Relaxed surfaces of NiRh2Sb3Te3 (Pmn21)

Miller indices refer to the conventional cell with roughly a = 4.0 Å, b = 5.4 Å, c = 19.2 Å. A slab's termination, or an adsorbate's site, needn't be the most stable one. Unless it was free, the lattice is the bulk crystal's, which may come from another functional.

A (110) slab with C added as an adsorbate (1 C, 6 Ni, 12 Rh, 18 Sb and 18 Te atoms), relaxed in RPBE with the first 30 atoms held:
55
Lattice="6.779 0 0 0 19.3947 0 0 0 22.3667" pbc="T T F"
Te 2.086 4.102 6.026
Sb 5.325 5.526 6.013
Te 2.034 10.563 6.068
Sb 5.331 11.919 6.105
Te 2.106 17.083 6.135
Sb 5.307 18.469 6.078
Rh 6.459 3.3 6.811
Rh 3.046 6.435 6.888
Ni 6.447 9.778 6.927
Rh 6.442 16.269 6.901
Ni 3.043 19.338 6.933
Rh 3.05 12.856 6.973
Te 0.52 7.367 7.141
Te 0.598 0.833 7.193
Te 0.54 13.772 7.232
Sb 4.002 2.334 7.365
Sb 4.016 8.869 7.374
Sb 4.016 15.301 7.465
Te 6.556 4.114 9.221
Sb 3.19 5.552 9.273
Te 6.591 10.542 9.311
Te 6.576 17.075 9.323
Sb 3.156 18.498 9.302
Sb 3.228 11.976 9.352
Rh 0.8 6.493 9.803
Ni 0.766 0 9.871
Rh 0.821 12.913 9.912
Rh 4.133 3.215 9.954
Ni 4.188 9.697 9.996
Rh 4.153 16.191 10.063
Sb 1.739 2.265 10.452
Te 5.159 7.372 10.546
Te 5.124 0.845 10.618
Sb 1.8 8.799 10.569
Te 5.174 13.815 10.65
Sb 1.763 15.255 10.609
Sb 1.012 5.544 12.399
Sb 0.84 18.612 12.421
Sb 0.934 12.043 12.511
Te 4.494 4.06 12.581
Te 4.358 10.529 12.692
Te 4.352 17.115 12.735
Rh 2.058 3 12.886
Ni 1.915 9.635 12.94
Ni 5.233 0.101 13.035
Rh 5.318 6.544 12.959
Rh 1.863 16.178 12.995
Rh 5.245 13.013 13.063
C 1.601 0.993 13.408
Te 2.884 7.373 13.728
Sb 6.443 8.762 13.785
Te 2.834 13.84 13.849
Sb 6.356 15.25 13.834
Sb 6.562 2.066 14.102
Te 3.398 1.143 14.488

A (110) slab with C added as an adsorbate (1 C, 6 Ni, 12 Rh, 18 Sb and 18 Te atoms), relaxed in RPBE with the first 30 atoms held:
55
Lattice="6.779 0 0 0 19.3947 0 0 0 22.3667" pbc="T T F"
Te 2.086 4.102 6.026
Sb 5.325 5.526 6.013
Te 2.034 10.563 6.068
Sb 5.331 11.919 6.105
Te 2.106 17.083 6.135
Sb 5.307 18.469 6.078
Rh 6.459 3.3 6.811
Rh 3.046 6.435 6.888
Ni 6.447 9.778 6.927
Rh 6.442 16.269 6.901
Ni 3.043 19.338 6.933
Rh 3.05 12.856 6.973
Te 0.52 7.367 7.141
Te 0.598 0.833 7.193
Te 0.54 13.772 7.232
Sb 4.002 2.334 7.365
Sb 4.016 8.869 7.374
Sb 4.016 15.301 7.465
Te 6.556 4.114 9.221
Sb 3.19 5.552 9.273
Te 6.591 10.542 9.311
Te 6.576 17.075 9.323
Sb 3.156 18.498 9.302
Sb 3.228 11.976 9.352
Rh 0.8 6.493 9.803
Ni 0.766 0 9.871
Rh 0.821 12.913 9.912
Rh 4.133 3.215 9.954
Ni 4.188 9.697 9.996
Rh 4.153 16.191 10.063
Sb 1.733 2.267 10.501
Te 5.143 0.831 10.563
Te 5.163 7.358 10.6
Sb 1.793 8.847 10.606
Sb 1.757 15.255 10.6
Te 5.147 13.808 10.667
Sb 1.076 5.532 12.416
C 1.017 9.902 12.428
Sb 0.766 12.08 12.409
Sb 0.924 18.507 12.506
Te 4.513 3.965 12.601
Te 4.332 10.427 12.723
Te 4.358 17.014 12.717
Ni 5.287 0.013 12.945
Rh 1.976 3.073 12.89
Rh 5.442 6.428 12.988
Rh 1.83 16.048 13.023
Rh 5.146 12.942 13.088
Ni 2.338 9.106 13.439
Te 2.937 0.778 13.826
Sb 6.467 2.131 13.768
Sb 6.484 8.715 13.8
Te 2.743 13.706 13.91
Sb 6.299 15.179 13.869
Te 3.083 6.88 14.139

A (110) slab with C added as an adsorbate (1 C, 6 Ni, 12 Rh, 18 Sb and 18 Te atoms), relaxed in RPBE with the first 30 atoms held:
55
Lattice="6.779 0 0 0 19.3947 0 0 0 22.3667" pbc="T T F"
Te 2.086 4.102 6.026
Sb 5.325 5.526 6.013
Te 2.034 10.563 6.068
Sb 5.331 11.919 6.105
Te 2.106 17.083 6.135
Sb 5.307 18.469 6.078
Rh 6.459 3.3 6.811
Rh 3.046 6.435 6.888
Ni 6.447 9.778 6.927
Rh 6.442 16.269 6.901
Ni 3.043 19.338 6.933
Rh 3.05 12.856 6.973
Te 0.52 7.367 7.141
Te 0.598 0.833 7.193
Te 0.54 13.772 7.232
Sb 4.002 2.334 7.365
Sb 4.016 8.869 7.374
Sb 4.016 15.301 7.465
Te 6.556 4.114 9.221
Sb 3.19 5.552 9.273
Te 6.591 10.542 9.311
Te 6.576 17.075 9.323
Sb 3.156 18.498 9.302
Sb 3.228 11.976 9.352
Rh 0.8 6.493 9.803
Ni 0.766 0 9.871
Rh 0.821 12.913 9.912
Rh 4.133 3.215 9.954
Ni 4.188 9.697 9.996
Rh 4.153 16.191 10.063
Sb 1.723 2.294 10.538
Sb 1.815 8.782 10.527
Te 5.14 0.849 10.558
Te 5.134 7.362 10.614
Te 5.177 13.801 10.64
Sb 1.765 15.246 10.599
Sb 0.88 5.726 12.37
Sb 0.981 11.959 12.5
Sb 0.917 18.576 12.503
Te 4.345 4.121 12.634
Te 4.409 10.481 12.59
Te 4.415 17.067 12.734
Ni 5.251 0.098 12.948
Rh 1.856 3.224 12.92
Ni 2.012 9.463 12.926
Rh 5.271 12.954 13.035
Rh 1.892 16.128 12.989
Rh 5.217 6.57 13.077
C 1.592 7.586 13.309
Sb 6.348 2.25 13.748
Te 2.879 0.92 13.799
Te 2.858 13.774 13.826
Sb 6.397 15.197 13.829
Sb 6.525 8.609 14.116
Te 3.286 7.659 14.575

A (110) slab with C added as an adsorbate (1 C, 6 Ni, 12 Rh, 18 Sb and 18 Te atoms), relaxed in RPBE with the first 30 atoms held:
55
Lattice="6.779 0 0 0 19.3947 0 0 0 22.3667" pbc="T T F"
Te 2.086 4.102 6.026
Sb 5.325 5.526 6.013
Te 2.034 10.563 6.068
Sb 5.331 11.919 6.105
Te 2.106 17.083 6.135
Sb 5.307 18.469 6.078
Rh 6.459 3.3 6.811
Rh 3.046 6.435 6.888
Ni 6.447 9.778 6.927
Rh 6.442 16.269 6.901
Ni 3.043 19.338 6.933
Rh 3.05 12.856 6.973
Te 0.52 7.367 7.141
Te 0.598 0.833 7.193
Te 0.54 13.772 7.232
Sb 4.002 2.334 7.365
Sb 4.016 8.869 7.374
Sb 4.016 15.301 7.465
Te 6.556 4.114 9.221
Sb 3.19 5.552 9.273
Te 6.591 10.542 9.311
Te 6.576 17.075 9.323
Sb 3.156 18.498 9.302
Sb 3.228 11.976 9.352
Rh 0.8 6.493 9.803
Ni 0.766 0 9.871
Rh 0.821 12.913 9.912
Rh 4.133 3.215 9.954
Ni 4.188 9.697 9.996
Rh 4.153 16.191 10.063
Sb 1.727 2.283 10.513
Te 5.156 7.373 10.542
Te 5.143 0.845 10.557
Sb 1.795 8.804 10.57
Sb 1.758 15.254 10.597
Te 5.137 13.783 10.653
Sb 0.937 5.606 12.404
Sb 1.025 12.059 12.491
Sb 0.944 18.574 12.48
Te 4.411 4.077 12.637
Te 4.35 10.492 12.624
Te 4.431 17.058 12.695
Ni 5.29 0.077 12.943
Rh 1.9 3.157 12.896
Rh 5.291 6.574 12.972
Ni 1.904 9.644 12.954
Rh 1.91 16.137 12.989
Rh 5.351 12.908 13.549
Te 2.925 0.865 13.801
Sb 6.399 2.222 13.767
Te 2.842 7.381 13.752
Sb 6.424 8.763 13.811
Te 2.769 13.831 14.024
Sb 6.419 15.433 14.043
C 5.809 12.369 15.08

A (110) slab (6 Ni, 12 Rh, 18 Sb and 18 Te atoms), relaxed in RPBE with the first 30 atoms held:
54
Lattice="6.779 0 0 0 19.3947 0 0 0 22.3667" pbc="T T F"
Te 2.086 4.102 6.026
Sb 5.325 5.526 6.013
Te 2.034 10.563 6.068
Sb 5.331 11.919 6.105
Te 2.106 17.083 6.135
Sb 5.307 18.469 6.078
Rh 6.459 3.3 6.811
Rh 3.046 6.435 6.888
Ni 6.447 9.778 6.927
Rh 6.442 16.269 6.901
Ni 3.043 19.338 6.933
Rh 3.05 12.856 6.973
Te 0.52 7.367 7.141
Te 0.598 0.833 7.193
Te 0.54 13.772 7.232
Sb 4.002 2.334 7.365
Sb 4.016 8.869 7.374
Sb 4.016 15.301 7.465
Te 6.556 4.114 9.221
Sb 3.19 5.552 9.273
Te 6.591 10.542 9.311
Te 6.576 17.075 9.323
Sb 3.156 18.498 9.302
Sb 3.228 11.976 9.352
Rh 0.8 6.493 9.803
Ni 0.766 0 9.871
Rh 0.821 12.913 9.912
Rh 4.133 3.215 9.954
Ni 4.188 9.697 9.996
Rh 4.153 16.191 10.063
Sb 1.727 2.28 10.515
Te 5.158 7.377 10.545
Te 5.141 0.845 10.554
Sb 1.798 8.801 10.565
Te 5.177 13.811 10.647
Sb 1.764 15.249 10.594
Sb 0.94 5.606 12.401
Sb 0.95 12.031 12.502
Sb 0.937 18.566 12.493
Te 4.412 4.074 12.636
Te 4.355 10.529 12.674
Te 4.432 17.065 12.727
Ni 5.288 0.08 12.941
Rh 1.901 3.16 12.896
Ni 1.91 9.64 12.934
Rh 5.292 6.571 12.968
Rh 1.906 16.132 12.978
Rh 5.273 12.996 13.055
Te 2.849 7.386 13.737
Te 2.919 0.867 13.8
Sb 6.401 2.221 13.763
Sb 6.428 8.77 13.786
Te 2.866 13.8 13.842
Sb 6.407 15.222 13.855

A (110) slab with CH3 added as an adsorbate (1 C, 3 H, 6 Ni, 12 Rh, 18 Sb and 18 Te atoms), relaxed in RPBE with the first 30 atoms held:
58
Lattice="6.779 0 0 0 19.3947 0 0 0 22.3667" pbc="T T F"
Te 2.086 4.102 6.026
Sb 5.325 5.526 6.013
Te 2.034 10.563 6.068
Sb 5.331 11.919 6.105
Te 2.106 17.083 6.135
Sb 5.307 18.469 6.078
Rh 6.459 3.3 6.811
Rh 3.046 6.435 6.888
Ni 6.447 9.778 6.927
Rh 6.442 16.269 6.901
Ni 3.043 19.338 6.933
Rh 3.05 12.856 6.973
Te 0.52 7.367 7.141
Te 0.598 0.833 7.193
Te 0.54 13.772 7.232
Sb 4.002 2.334 7.365
Sb 4.016 8.869 7.374
Sb 4.016 15.301 7.465
Te 6.556 4.114 9.221
Sb 3.19 5.552 9.273
Te 6.591 10.542 9.311
Te 6.576 17.075 9.323
Sb 3.156 18.498 9.302
Sb 3.228 11.976 9.352
Rh 0.8 6.493 9.803
Ni 0.766 0 9.871
Rh 0.821 12.913 9.912
Rh 4.133 3.215 9.954
Ni 4.188 9.697 9.996
Rh 4.153 16.191 10.063
Sb 1.726 2.283 10.523
Te 5.154 7.378 10.543
Te 5.141 0.848 10.553
Sb 1.798 8.801 10.562
Te 5.151 13.787 10.625
Sb 1.771 15.256 10.58
Sb 0.927 5.618 12.403
Sb 0.923 12.019 12.513
Sb 0.929 18.589 12.515
Te 4.396 4.089 12.634
Te 4.352 10.527 12.642
Te 4.363 17.109 12.705
Rh 1.882 3.173 12.906
Ni 1.901 9.65 12.935
Ni 5.271 0.103 12.951
Rh 5.282 6.59 12.974
Rh 1.889 16.142 12.999
Rh 5.239 12.968 13.071
Te 2.834 7.393 13.749
Sb 6.337 15.248 13.74
Te 2.905 0.893 13.821
Sb 6.381 2.243 13.779
Sb 6.428 8.778 13.805
Te 2.833 13.804 13.873
C 6.158 15.667 15.895
H 6.42 16.716 16.074
H 5.131 15.46 16.217
H 0.085 15.006 16.414

A (110) slab with CH3 added as an adsorbate (1 C, 3 H, 6 Ni, 12 Rh, 18 Sb and 18 Te atoms), relaxed in RPBE with the first 30 atoms held:
58
Lattice="6.779 0 0 0 19.3947 0 0 0 22.3667" pbc="T T F"
Te 2.086 4.102 6.026
Sb 5.325 5.526 6.013
Te 2.034 10.563 6.068
Sb 5.331 11.919 6.105
Te 2.106 17.083 6.135
Sb 5.307 18.469 6.078
Rh 6.459 3.3 6.811
Rh 3.046 6.435 6.888
Ni 6.447 9.778 6.927
Rh 6.442 16.269 6.901
Ni 3.043 19.338 6.933
Rh 3.05 12.856 6.973
Te 0.52 7.367 7.141
Te 0.598 0.833 7.193
Te 0.54 13.772 7.232
Sb 4.002 2.334 7.365
Sb 4.016 8.869 7.374
Sb 4.016 15.301 7.465
Te 6.556 4.114 9.221
Sb 3.19 5.552 9.273
Te 6.591 10.542 9.311
Te 6.576 17.075 9.323
Sb 3.156 18.498 9.302
Sb 3.228 11.976 9.352
Rh 0.8 6.493 9.803
Ni 0.766 0 9.871
Rh 0.821 12.913 9.912
Rh 4.133 3.215 9.954
Ni 4.188 9.697 9.996
Rh 4.153 16.191 10.063
Sb 1.726 2.282 10.523
Te 5.141 0.846 10.555
Te 5.123 7.348 10.578
Sb 1.795 8.786 10.573
Te 5.178 13.811 10.644
Sb 1.763 15.252 10.595
Sb 0.959 5.64 12.403
Sb 0.955 12.042 12.49
Sb 0.938 18.572 12.492
Te 4.409 4.078 12.585
Te 4.357 10.531 12.645
Te 4.431 17.069 12.729
Ni 5.282 0.084 12.939
Rh 1.901 3.174 12.899
Ni 1.923 9.652 12.925
Rh 1.905 16.138 12.978
Rh 5.278 13 13.052
Rh 5.353 6.558 13.153
Sb 6.392 2.23 13.742
Te 2.917 0.879 13.796
Te 2.82 7.408 13.804
Sb 6.435 8.843 13.81
Te 2.87 13.805 13.836
Sb 6.407 15.228 13.86
C 5.688 5.948 15.206
H 5.368 4.905 15.335
H 6.747 6.028 15.485
H 5.092 6.583 15.876
